Relaxed structures from a DFT study of an adlayer of NH on Al-terminated NiAl(100)

They can include metastable forms and reference structures, such as a clean host or a free molecule. Learned potentials proposed many of the starting structures, and made any amorphous part.

A slab (Al48H8N8Ni36), relaxed in rev-vdW-DF2 with the first 48 atoms held:
100
Lattice="10.3862 0 0 -3.9947 9.5872 0 0 0 25" pbc="T T F"
Al 1.997 0.4 6
Al 5.992 1.198 6
Al -0.399 1.997 6
Al 3.595 2.796 6
Al 7.59 3.595 6
Al 1.198 4.394 6
Al 5.193 5.193 6
Al -1.198 5.992 6
Al 2.796 6.791 6
Al 6.791 7.59 6
Al 0.399 8.389 6
Al 4.394 9.188 6
Ni 0 0 7.44
Ni 3.995 0.799 7.44
Ni 7.989 1.598 7.44
Ni 1.598 2.397 7.44
Ni 5.593 3.196 7.44
Ni -0.799 3.995 7.44
Ni 3.196 4.794 7.44
Ni 7.19 5.593 7.44
Ni 0.799 6.392 7.44
Ni 4.794 7.19 7.44
Ni -1.598 7.989 7.44
Ni 2.397 8.788 7.44
Al 1.997 0.4 8.881
Al 5.992 1.198 8.881
Al -0.399 1.997 8.881
Al 3.595 2.796 8.881
Al 7.59 3.595 8.881
Al 1.198 4.394 8.881
Al 5.193 5.193 8.881
Al -1.198 5.992 8.881
Al 2.796 6.791 8.881
Al 6.791 7.59 8.881
Al 0.399 8.389 8.881
Al 4.394 9.188 8.881
Ni 0 0 10.321
Ni 3.995 0.799 10.321
Ni 7.989 1.598 10.321
Ni 1.598 2.397 10.321
Ni 5.593 3.196 10.321
Ni -0.799 3.995 10.321
Ni 3.196 4.794 10.321
Ni 7.19 5.593 10.321
Ni 0.799 6.392 10.321
Ni 4.794 7.19 10.321
Ni -1.598 7.989 10.321
Ni 2.397 8.788 10.321
Al -0.377 1.967 11.697
Al 3.648 2.788 11.723
Al 2.707 6.802 11.734
Al 4.394 9.19 11.719
Al 2.059 0.328 11.824
Al 6.007 1.262 11.794
Al 7.546 3.624 11.843
Al 1.175 4.427 11.781
Al 5.27 5.165 11.764
Al 6.818 7.539 11.798
Al -1.246 5.998 11.864
Al 0.341 8.415 11.868
Ni 3.238 4.786 12.934
Ni 1.637 2.37 13.015
Ni -0.769 3.849 13.045
Ni 4.668 7.167 12.978
Ni 2.428 8.828 13.044
Ni 6.393 9.58 13.021
Ni 8.065 1.569 13.065
Ni 4.131 0.969 13.3
Ni 0.787 6.455 13.327
Ni 5.641 3.23 13.579
Ni 7.097 5.545 13.607
Ni -1.857 7.802 13.633
Al 3.388 2.959 14.587
Al 4.913 5.347 14.642
Al -1.03 5.74 14.649
Al 6.324 7.73 14.59
Al 1.713 0.587 14.712
Al 6.212 1.047 14.831
Al 0.476 8.412 14.771
Al 7.833 3.457 14.879
Al 2.162 5.441 14.96
Al 9.167 0.79 15.183
Al 0.41 3.199 15.197
Al 3.505 7.961 15.181
N -1.22 8.833 15.487
N 0.407 1.437 15.89
N 7.64 1.821 15.892
N 2.096 3.774 15.855
N -1.065 4.303 15.912
N 3.625 6.199 15.885
N 5.164 8.614 15.877
N 1.958 8.956 15.868
H -1.527 8.387 16.362
H 0.527 1.372 16.91
H 7.544 1.865 16.92
H 2.234 3.78 16.873
H -1.174 4.421 16.931
H 3.666 6.083 16.904
H 5.271 8.511 16.894
H 1.85 9.04 16.892

A slab (Al48H10N10Ni36), relaxed in rev-vdW-DF2 with the first 48 atoms held:
104
Lattice="10.3862 0 0 -3.9947 9.5872 0 0 0 25" pbc="T T F"
Al 1.997 0.4 6
Al 5.992 1.198 6
Al -0.399 1.997 6
Al 3.595 2.796 6
Al 7.59 3.595 6
Al 1.198 4.394 6
Al 5.193 5.193 6
Al -1.198 5.992 6
Al 2.796 6.791 6
Al 6.791 7.59 6
Al 0.399 8.389 6
Al 4.394 9.188 6
Ni 0 0 7.44
Ni 3.995 0.799 7.44
Ni 7.989 1.598 7.44
Ni 1.598 2.397 7.44
Ni 5.593 3.196 7.44
Ni -0.799 3.995 7.44
Ni 3.196 4.794 7.44
Ni 7.19 5.593 7.44
Ni 0.799 6.392 7.44
Ni 4.794 7.19 7.44
Ni -1.598 7.989 7.44
Ni 2.397 8.788 7.44
Al 1.997 0.4 8.881
Al 5.992 1.198 8.881
Al -0.399 1.997 8.881
Al 3.595 2.796 8.881
Al 7.59 3.595 8.881
Al 1.198 4.394 8.881
Al 5.193 5.193 8.881
Al -1.198 5.992 8.881
Al 2.796 6.791 8.881
Al 6.791 7.59 8.881
Al 0.399 8.389 8.881
Al 4.394 9.188 8.881
Ni 0 0 10.321
Ni 3.995 0.799 10.321
Ni 7.989 1.598 10.321
Ni 1.598 2.397 10.321
Ni 5.593 3.196 10.321
Ni -0.799 3.995 10.321
Ni 3.196 4.794 10.321
Ni 7.19 5.593 10.321
Ni 0.799 6.392 10.321
Ni 4.794 7.19 10.321
Ni -1.598 7.989 10.321
Ni 2.397 8.788 10.321
Al -0.38 1.989 11.725
Al 1.214 4.38 11.725
Al 2.757 6.817 11.718
Al 4.355 9.214 11.718
Al 2.007 0.318 11.772
Al 5.994 1.273 11.848
Al 3.675 2.818 11.772
Al 5.258 5.177 11.799
Al 6.831 7.536 11.799
Al 0.332 8.358 11.848
Al 7.562 3.644 11.877
Al -1.254 5.999 11.877
Ni 1.675 2.345 13.027
Ni 3.197 4.828 13.018
Ni 4.696 7.256 12.983
Ni 6.36 9.573 13.018
Ni 3.979 0.81 13.081
Ni 8.059 1.577 13.064
Ni -0.694 3.925 13.07
Ni 0.845 6.335 13.064
Ni 2.345 8.823 13.102
Ni 5.695 3.381 13.598
Ni -1.73 7.824 13.598
Ni 7.209 5.58 13.667
Al 4.933 5.469 14.595
Al 6.436 7.723 14.595
Al 1.728 0.577 14.663
Al 3.328 2.977 14.664
Al 7.903 3.429 14.847
Al -0.924 5.767 14.847
Al 6.193 1.081 14.99
Al 0.585 8.248 14.99
Al 9.265 0.747 15.176
Al 0.43 3.175 15.215
Al 2.075 5.541 15.176
Al 3.625 7.969 15.195
N 4.931 2.417 15.423
N -1.133 8.899 15.422
N 7.771 1.776 15.831
N 0.55 6.525 15.832
N 0.488 1.413 15.891
N 2.079 3.8 15.891
N -1.083 4.184 15.92
N 3.695 6.2 15.905
N 5.285 8.585 15.905
N 2.111 8.979 15.897
H 5.193 2.905 16.293
H -1.483 8.47 16.292
H 0.615 1.328 16.907
H 7.736 1.851 16.863
H 2.206 3.715 16.907
H -1.186 4.252 16.944
H 3.817 6.128 16.923
H 0.468 6.528 16.863
H 5.399 8.501 16.923
H 2.054 9.017 16.93

A slab (Al48H10N10Ni36), relaxed in rev-vdW-DF2 with the first 48 atoms held:
104
Lattice="10.3862 0 0 -3.9947 9.5872 0 0 0 25" pbc="T T F"
Al 1.997 0.4 6
Al 5.992 1.198 6
Al -0.399 1.997 6
Al 3.595 2.796 6
Al 7.59 3.595 6
Al 1.198 4.394 6
Al 5.193 5.193 6
Al -1.198 5.992 6
Al 2.796 6.791 6
Al 6.791 7.59 6
Al 0.399 8.389 6
Al 4.394 9.188 6
Ni 0 0 7.44
Ni 3.995 0.799 7.44
Ni 7.989 1.598 7.44
Ni 1.598 2.397 7.44
Ni 5.593 3.196 7.44
Ni -0.799 3.995 7.44
Ni 3.196 4.794 7.44
Ni 7.19 5.593 7.44
Ni 0.799 6.392 7.44
Ni 4.794 7.19 7.44
Ni -1.598 7.989 7.44
Ni 2.397 8.788 7.44
Al 1.997 0.4 8.881
Al 5.992 1.198 8.881
Al -0.399 1.997 8.881
Al 3.595 2.796 8.881
Al 7.59 3.595 8.881
Al 1.198 4.394 8.881
Al 5.193 5.193 8.881
Al -1.198 5.992 8.881
Al 2.796 6.791 8.881
Al 6.791 7.59 8.881
Al 0.399 8.389 8.881
Al 4.394 9.188 8.881
Ni 0 0 10.321
Ni 3.995 0.799 10.321
Ni 7.989 1.598 10.321
Ni 1.598 2.397 10.321
Ni 5.593 3.196 10.321
Ni -0.799 3.995 10.321
Ni 3.196 4.794 10.321
Ni 7.19 5.593 10.321
Ni 0.799 6.392 10.321
Ni 4.794 7.19 10.321
Ni -1.598 7.989 10.321
Ni 2.397 8.788 10.321
Al -0.386 1.99 11.731
Al 3.648 2.814 11.742
Al 1.158 4.399 11.713
Al 2.765 6.803 11.717
Al 4.392 9.171 11.721
Al 2.047 0.388 11.768
Al 6.004 1.238 11.818
Al 5.233 5.145 11.794
Al 6.831 7.52 11.809
Al 0.381 8.433 11.837
Al 7.545 3.612 11.873
Al -1.272 5.998 11.888
Ni 1.619 2.394 13.022
Ni 3.097 4.818 12.981
Ni 4.758 7.169 13.01
Ni 6.409 9.537 13.025
Ni 8.083 1.533 13.051
Ni -0.746 3.956 13.08
Ni 0.787 6.387 13.075
Ni 2.424 8.753 13.071
Ni 4.079 0.982 13.272
Ni -1.575 8.061 13.3
Ni 5.588 3.161 13.637
Ni 7.05 5.412 13.608
Al 3.351 2.978 14.608
Al 4.804 5.306 14.583
Al 1.728 0.603 14.66
Al 6.455 7.726 14.68
Al 6.21 1.001 14.821
Al 7.833 3.317 14.833
Al -1.086 5.767 15.019
Al 0.552 8.194 14.968
Al 9.193 0.733 15.188
Al 0.435 3.116 15.197
Al 2.015 5.494 15.167
Al 3.57 7.937 15.182
N -1.156 8.869 15.334
N 7.565 6.429 15.475
N 0.495 6.477 15.841
N 0.444 1.364 15.889
N 7.651 1.72 15.87
N 2.085 3.744 15.898
N -1.108 4.058 15.875
N 3.641 6.171 15.886
N 5.204 8.572 15.893
N 2.038 8.968 15.861
H -1.602 8.292 16.066
H 7.17 5.935 16.287
H 0.573 1.285 16.906
H 7.549 1.777 16.895
H 2.209 3.679 16.916
H -1.213 4.042 16.904
H 3.749 6.084 16.904
H 0.457 6.538 16.875
H 5.314 8.499 16.913
H 1.979 9.072 16.889

A slab (Al48H10N10Ni36), relaxed in rev-vdW-DF2 with the first 48 atoms held:
104
Lattice="10.3862 0 0 -3.9947 9.5872 0 0 0 25" pbc="T T F"
Al 1.997 0.4 6
Al 5.992 1.198 6
Al -0.399 1.997 6
Al 3.595 2.796 6
Al 7.59 3.595 6
Al 1.198 4.394 6
Al 5.193 5.193 6
Al -1.198 5.992 6
Al 2.796 6.791 6
Al 6.791 7.59 6
Al 0.399 8.389 6
Al 4.394 9.188 6
Ni 0 0 7.44
Ni 3.995 0.799 7.44
Ni 7.989 1.598 7.44
Ni 1.598 2.397 7.44
Ni 5.593 3.196 7.44
Ni -0.799 3.995 7.44
Ni 3.196 4.794 7.44
Ni 7.19 5.593 7.44
Ni 0.799 6.392 7.44
Ni 4.794 7.19 7.44
Ni -1.598 7.989 7.44
Ni 2.397 8.788 7.44
Al 1.997 0.4 8.881
Al 5.992 1.198 8.881
Al -0.399 1.997 8.881
Al 3.595 2.796 8.881
Al 7.59 3.595 8.881
Al 1.198 4.394 8.881
Al 5.193 5.193 8.881
Al -1.198 5.992 8.881
Al 2.796 6.791 8.881
Al 6.791 7.59 8.881
Al 0.399 8.389 8.881
Al 4.394 9.188 8.881
Ni 0 0 10.321
Ni 3.995 0.799 10.321
Ni 7.989 1.598 10.321
Ni 1.598 2.397 10.321
Ni 5.593 3.196 10.321
Ni -0.799 3.995 10.321
Ni 3.196 4.794 10.321
Ni 7.19 5.593 10.321
Ni 0.799 6.392 10.321
Ni 4.794 7.19 10.321
Ni -1.598 7.989 10.321
Ni 2.397 8.788 10.321
Al 1.184 4.395 11.682
Al 4.38 9.188 11.682
Al 2.038 0.407 11.753
Al -0.414 1.995 11.754
Al 3.648 2.733 11.788
Al 7.582 3.624 11.839
Al 5.234 5.2 11.753
Al 2.781 6.788 11.754
Al 6.843 7.526 11.788
Al 0.391 8.418 11.839
Al 5.931 1.228 11.871
Al -1.259 6.022 11.871
Ni 1.595 2.436 13.012
Ni 3.152 4.734 12.997
Ni 4.79 7.23 13.012
Ni 6.348 9.527 12.997
Ni 8.007 1.52 13.073
Ni -0.727 3.996 13.059
Ni 0.817 6.313 13.073
Ni 2.469 8.79 13.058
Ni 5.614 3.324 13.277
Ni -1.577 8.118 13.276
Ni 3.887 0.683 13.623
Ni 7.083 5.478 13.623
Al 1.634 0.572 14.532
Al 4.831 5.366 14.532
Al 3.307 2.989 14.713
Al 6.502 7.783 14.712
Al 7.841 3.354 14.766
Al 0.651 8.149 14.766
Al 6.111 1.029 15.037
Al -1.081 5.822 15.037
Al 9.162 0.766 15.194
Al 0.444 3.128 15.164
Al 1.972 5.559 15.195
Al 3.64 7.921 15.164
N 4.407 1.703 15.501
N 7.601 6.497 15.502
N -1.099 4.08 15.826
N 2.097 8.873 15.826
N 0.464 1.367 15.87
N 7.633 1.796 15.883
N 2.025 3.815 15.916
N 3.661 6.16 15.869
N 0.442 6.59 15.883
N 5.221 8.608 15.915
H 4.028 1.239 16.34
H 7.221 6.032 16.341
H 0.587 1.273 16.886
H 7.595 1.934 16.907
H 2.13 3.751 16.936
H -1.209 4.039 16.854
H 3.783 6.066 16.885
H 0.404 6.729 16.907
H 5.327 8.544 16.936
H 1.987 8.833 16.854

A slab (Al48H10N10Ni36), relaxed in rev-vdW-DF2 with the first 48 atoms held:
104
Lattice="10.3862 0 0 -3.9947 9.5872 0 0 0 25" pbc="T T F"
Al 1.997 0.4 6
Al 5.992 1.198 6
Al -0.399 1.997 6
Al 3.595 2.796 6
Al 7.59 3.595 6
Al 1.198 4.394 6
Al 5.193 5.193 6
Al -1.198 5.992 6
Al 2.796 6.791 6
Al 6.791 7.59 6
Al 0.399 8.389 6
Al 4.394 9.188 6
Ni 0 0 7.44
Ni 3.995 0.799 7.44
Ni 7.989 1.598 7.44
Ni 1.598 2.397 7.44
Ni 5.593 3.196 7.44
Ni -0.799 3.995 7.44
Ni 3.196 4.794 7.44
Ni 7.19 5.593 7.44
Ni 0.799 6.392 7.44
Ni 4.794 7.19 7.44
Ni -1.598 7.989 7.44
Ni 2.397 8.788 7.44
Al 1.997 0.4 8.881
Al 5.992 1.198 8.881
Al -0.399 1.997 8.881
Al 3.595 2.796 8.881
Al 7.59 3.595 8.881
Al 1.198 4.394 8.881
Al 5.193 5.193 8.881
Al -1.198 5.992 8.881
Al 2.796 6.791 8.881
Al 6.791 7.59 8.881
Al 0.399 8.389 8.881
Al 4.394 9.188 8.881
Ni 0 0 10.321
Ni 3.995 0.799 10.321
Ni 7.989 1.598 10.321
Ni 1.598 2.397 10.321
Ni 5.593 3.196 10.321
Ni -0.799 3.995 10.321
Ni 3.196 4.794 10.321
Ni 7.19 5.593 10.321
Ni 0.799 6.392 10.321
Ni 4.794 7.19 10.321
Ni -1.598 7.989 10.321
Ni 2.397 8.788 10.321
Al 1.193 4.407 11.682
Al 4.389 9.201 11.682
Al 2.006 0.359 11.753
Al -0.403 2.012 11.754
Al 3.674 2.772 11.788
Al 7.56 3.591 11.84
Al 5.202 5.152 11.753
Al 2.793 6.806 11.754
Al 6.87 7.566 11.788
Al 0.37 8.385 11.839
Al 5.941 1.244 11.871
Al -1.249 6.037 11.871
Ni 1.637 2.46 12.997
Ni 3.158 4.782 13.013
Ni 4.832 7.254 12.997
Ni 6.354 9.575 13.013
Ni 8.015 1.53 13.061
Ni -0.72 4.008 13.071
Ni 0.825 6.323 13.06
Ni 2.476 8.803 13.07
Ni 3.883 0.728 13.278
Ni 7.08 5.523 13.277
Ni 5.662 3.339 13.627
Ni -1.531 8.131 13.624
Al 1.699 0.667 14.531
Al 4.895 5.461 14.531
Al 3.308 2.987 14.711
Al 6.504 7.781 14.711
Al 7.91 3.454 14.766
Al 0.719 8.248 14.765
Al 6.199 1.154 15.036
Al -0.993 5.948 15.038
Al 9.269 0.784 15.168
Al 0.423 3.231 15.191
Al 2.078 5.577 15.167
Al 3.619 8.024 15.189
N 4.919 2.467 15.498
N -2.272 7.261 15.502
N 7.798 1.842 15.831
N 0.607 6.636 15.83
N 0.516 1.442 15.87
N 2.054 3.852 15.915
N -1.116 4.246 15.88
N 3.712 6.236 15.87
N 5.249 8.645 15.915
N 2.08 9.04 15.879
H 5.202 2.997 16.337
H -1.989 7.791 16.34
H 0.653 1.368 16.886
H 7.792 1.962 16.859
H 2.153 3.776 16.935
H -1.257 4.227 16.905
H 3.848 6.163 16.886
H 0.602 6.755 16.858
H 5.347 8.569 16.935
H 1.938 9.021 16.904

A slab (Al48H12N12Ni36), relaxed in rev-vdW-DF2 with the first 48 atoms held:
108
Lattice="10.3862 0 0 -3.9947 9.5872 0 0 0 25" pbc="T T F"
Al 1.997 0.4 6
Al 5.992 1.198 6
Al -0.399 1.997 6
Al 3.595 2.796 6
Al 7.59 3.595 6
Al 1.198 4.394 6
Al 5.193 5.193 6
Al -1.198 5.992 6
Al 2.796 6.791 6
Al 6.791 7.59 6
Al 0.399 8.389 6
Al 4.394 9.188 6
Ni 0 0 7.44
Ni 3.995 0.799 7.44
Ni 7.989 1.598 7.44
Ni 1.598 2.397 7.44
Ni 5.593 3.196 7.44
Ni -0.799 3.995 7.44
Ni 3.196 4.794 7.44
Ni 7.19 5.593 7.44
Ni 0.799 6.392 7.44
Ni 4.794 7.19 7.44
Ni -1.598 7.989 7.44
Ni 2.397 8.788 7.44
Al 1.997 0.4 8.881
Al 5.992 1.198 8.881
Al -0.399 1.997 8.881
Al 3.595 2.796 8.881
Al 7.59 3.595 8.881
Al 1.198 4.394 8.881
Al 5.193 5.193 8.881
Al -1.198 5.992 8.881
Al 2.796 6.791 8.881
Al 6.791 7.59 8.881
Al 0.399 8.389 8.881
Al 4.394 9.188 8.881
Ni 0 0 10.321
Ni 3.995 0.799 10.321
Ni 7.989 1.598 10.321
Ni 1.598 2.397 10.321
Ni 5.593 3.196 10.321
Ni -0.799 3.995 10.321
Ni 3.196 4.794 10.321
Ni 7.19 5.593 10.321
Ni 0.799 6.392 10.321
Ni 4.794 7.19 10.321
Ni -1.598 7.989 10.321
Ni 2.397 8.788 10.321
Al 1.995 0.399 11.767
Al 6.003 1.216 11.802
Al -0.401 1.996 11.767
Al 3.605 2.814 11.802
Al 7.589 3.594 11.767
Al 1.209 4.411 11.802
Al 5.191 5.192 11.767
Al -1.188 6.009 11.802
Al 2.795 6.79 11.767
Al 6.801 7.607 11.802
Al 0.398 8.387 11.768
Al 4.405 9.205 11.802
Ni 0.029 0.046 13.134
Ni 4.002 0.81 13.064
Ni 8.018 1.644 13.133
Ni 1.605 2.409 13.066
Ni 5.621 3.243 13.133
Ni -0.792 4.006 13.065
Ni 3.223 4.841 13.134
Ni 7.197 5.604 13.064
Ni 0.829 6.437 13.134
Ni 4.801 7.202 13.066
Ni -1.571 8.037 13.133
Ni 2.403 8.8 13.065
Al 1.811 0.143 15.059
Al -0.585 1.741 15.06
Al 7.405 3.34 15.057
Al 5.008 4.938 15.058
Al 2.61 6.534 15.061
Al 0.215 8.134 15.056
Al 7.035 0.189 15.192
Al 4.638 1.788 15.189
Al 2.24 3.385 15.194
Al -0.154 4.982 15.191
Al -2.553 6.581 15.19
Al 5.437 8.178 15.193
N 3.589 0.213 15.813
N 1.192 1.81 15.817
N -1.205 3.409 15.814
N 6.785 5.007 15.814
N 4.388 6.604 15.816
N 1.991 8.202 15.815
N 8.791 0.227 15.908
N 6.394 1.825 15.905
N 3.998 3.422 15.906
N 1.6 5.02 15.91
N -0.796 6.618 15.903
N -3.193 8.216 15.908
H 3.575 0.193 16.851
H 8.807 0.251 16.942
H 1.177 1.789 16.855
H 6.409 1.85 16.939
H -1.22 3.389 16.852
H 4.015 3.446 16.939
H 1.615 5.045 16.943
H 6.771 4.985 16.852
H -0.779 6.643 16.937
H 4.373 6.583 16.854
H -3.176 8.239 16.942
H 1.975 8.182 16.853

A slab (Al48H12N12Ni36), relaxed in rev-vdW-DF2 with the first 48 atoms held:
108
Lattice="10.3862 0 0 -3.9947 9.5872 0 0 0 25" pbc="T T F"
Al 1.997 0.4 6
Al 5.992 1.198 6
Al -0.399 1.997 6
Al 3.595 2.796 6
Al 7.59 3.595 6
Al 1.198 4.394 6
Al 5.193 5.193 6
Al -1.198 5.992 6
Al 2.796 6.791 6
Al 6.791 7.59 6
Al 0.399 8.389 6
Al 4.394 9.188 6
Ni 0 0 7.44
Ni 3.995 0.799 7.44
Ni 7.989 1.598 7.44
Ni 1.598 2.397 7.44
Ni 5.593 3.196 7.44
Ni -0.799 3.995 7.44
Ni 3.196 4.794 7.44
Ni 7.19 5.593 7.44
Ni 0.799 6.392 7.44
Ni 4.794 7.19 7.44
Ni -1.598 7.989 7.44
Ni 2.397 8.788 7.44
Al 1.997 0.4 8.881
Al 5.992 1.198 8.881
Al -0.399 1.997 8.881
Al 3.595 2.796 8.881
Al 7.59 3.595 8.881
Al 1.198 4.394 8.881
Al 5.193 5.193 8.881
Al -1.198 5.992 8.881
Al 2.796 6.791 8.881
Al 6.791 7.59 8.881
Al 0.399 8.389 8.881
Al 4.394 9.188 8.881
Ni 0 0 10.321
Ni 3.995 0.799 10.321
Ni 7.989 1.598 10.321
Ni 1.598 2.397 10.321
Ni 5.593 3.196 10.321
Ni -0.799 3.995 10.321
Ni 3.196 4.794 10.321
Ni 7.19 5.593 10.321
Ni 0.799 6.392 10.321
Ni 4.794 7.19 10.321
Ni -1.598 7.989 10.321
Ni 2.397 8.788 10.321
Al -0.422 1.992 11.735
Al 1.176 4.389 11.735
Al 2.774 6.785 11.735
Al 4.372 9.182 11.735
Al 2.03 0.383 11.754
Al 5.989 1.22 11.821
Al 3.628 2.779 11.754
Al 7.587 3.617 11.821
Al 5.226 5.175 11.754
Al -1.201 6.014 11.822
Al 6.824 7.573 11.754
Al 0.397 8.41 11.822
Ni 1.572 2.359 13.02
Ni 3.17 4.755 13.02
Ni 4.768 7.151 13.019
Ni 6.365 9.549 13.019
Ni 8.014 1.573 13.087
Ni -0.774 3.969 13.086
Ni 0.826 6.366 13.086
Ni 2.424 8.762 13.085
Ni 4.029 0.865 13.254
Ni 5.629 3.261 13.255
Ni 7.226 5.66 13.255
Ni -1.564 8.057 13.255
Al 1.641 0.539 14.649
Al 3.24 2.935 14.649
Al 4.838 5.332 14.649
Al 6.436 7.729 14.649
Al 6.094 0.898 14.975
Al 7.69 3.293 14.978
Al -1.099 5.69 14.975
Al 0.499 8.088 14.974
Al 9.15 0.673 15.199
Al 0.363 3.069 15.198
Al 1.962 5.465 15.198
Al 3.559 7.862 15.197
N 4.361 1.591 15.309
N 5.958 3.988 15.311
N 7.556 6.385 15.311
N -1.232 8.782 15.311
H 3.876 0.935 15.941
N 0.399 1.32 15.903
N 7.608 1.609 15.879
H 5.472 3.333 15.943
N 1.998 3.716 15.903
N -1.179 4.006 15.876
H 7.07 5.729 15.943
N 3.595 6.113 15.903
N 0.419 6.403 15.872
H -1.717 8.127 15.944
N 5.193 8.51 15.902
N 2.017 8.799 15.873
H 0.523 1.245 16.921
H 7.528 1.667 16.91
H 2.122 3.642 16.921
H -1.257 4.066 16.906
H 3.72 6.039 16.921
H 0.341 6.462 16.903
H 5.316 8.435 16.921
H 1.939 8.859 16.903

A slab (Al48H12N12Ni36), relaxed in rev-vdW-DF2 with the first 48 atoms held:
108
Lattice="10.3862 0 0 -3.9947 9.5872 0 0 0 25" pbc="T T F"
Al 1.997 0.4 6
Al 5.992 1.198 6
Al -0.399 1.997 6
Al 3.595 2.796 6
Al 7.59 3.595 6
Al 1.198 4.394 6
Al 5.193 5.193 6
Al -1.198 5.992 6
Al 2.796 6.791 6
Al 6.791 7.59 6
Al 0.399 8.389 6
Al 4.394 9.188 6
Ni 0 0 7.44
Ni 3.995 0.799 7.44
Ni 7.989 1.598 7.44
Ni 1.598 2.397 7.44
Ni 5.593 3.196 7.44
Ni -0.799 3.995 7.44
Ni 3.196 4.794 7.44
Ni 7.19 5.593 7.44
Ni 0.799 6.392 7.44
Ni 4.794 7.19 7.44
Ni -1.598 7.989 7.44
Ni 2.397 8.788 7.44
Al 1.997 0.4 8.881
Al 5.992 1.198 8.881
Al -0.399 1.997 8.881
Al 3.595 2.796 8.881
Al 7.59 3.595 8.881
Al 1.198 4.394 8.881
Al 5.193 5.193 8.881
Al -1.198 5.992 8.881
Al 2.796 6.791 8.881
Al 6.791 7.59 8.881
Al 0.399 8.389 8.881
Al 4.394 9.188 8.881
Ni 0 0 10.321
Ni 3.995 0.799 10.321
Ni 7.989 1.598 10.321
Ni 1.598 2.397 10.321
Ni 5.593 3.196 10.321
Ni -0.799 3.995 10.321
Ni 3.196 4.794 10.321
Ni 7.19 5.593 10.321
Ni 0.799 6.392 10.321
Ni 4.794 7.19 10.321
Ni -1.598 7.989 10.321
Ni 2.397 8.788 10.321
Al -0.393 1.993 11.696
Al 1.205 4.39 11.696
Al 2.803 6.786 11.696
Al 4.401 9.183 11.696
Al 2.03 0.378 11.843
Al 5.969 1.214 11.799
Al 3.627 2.775 11.843
Al 7.567 3.61 11.799
Al 5.225 5.172 11.843
Al -1.221 6.007 11.799
Al 6.823 7.569 11.843
Al 0.377 8.404 11.799
Ni 10.334 0.035 13.039
Ni 8.049 1.558 13.028
Ni 1.546 2.432 13.04
Ni -0.739 3.955 13.028
Ni 3.143 4.828 13.04
Ni 0.858 6.352 13.028
Ni 4.741 7.225 13.039
Ni 2.456 8.749 13.028
Ni 4.096 0.731 13.371
Ni 5.694 3.128 13.371
Ni 7.292 5.525 13.371
Ni -1.496 7.922 13.371
Al 6.207 1.055 14.737
Al 7.804 3.452 14.737
Al -0.984 5.849 14.737
Al 0.614 8.245 14.737
Al 1.653 0.629 14.87
Al 3.251 3.026 14.87
Al 4.849 5.423 14.87
Al 6.446 7.819 14.87
Al 9.087 0.866 15.181
Al 0.299 3.263 15.182
Al 1.897 5.659 15.182
Al 3.495 8.056 15.181
N 3.382 1.207 15.27
N 4.98 3.604 15.27
N 6.578 6.001 15.27
N -2.211 8.398 15.27
N 7.534 1.901 15.825
N -1.255 4.298 15.825
N 0.343 6.695 15.825
N 1.941 9.092 15.825
N 0.288 1.539 15.922
N 1.886 3.936 15.922
N 3.484 6.332 15.922
N 5.082 8.729 15.922
H 3.827 0.91 16.149
H 5.425 3.308 16.149
H 7.023 5.705 16.149
H -1.766 8.101 16.149
H 0.353 1.495 16.949
H 7.444 1.962 16.852
H 1.951 3.893 16.949
H -1.345 4.359 16.852
H 3.549 6.289 16.949
H 0.253 6.755 16.852
H 5.147 8.686 16.949
H 1.851 9.151 16.852
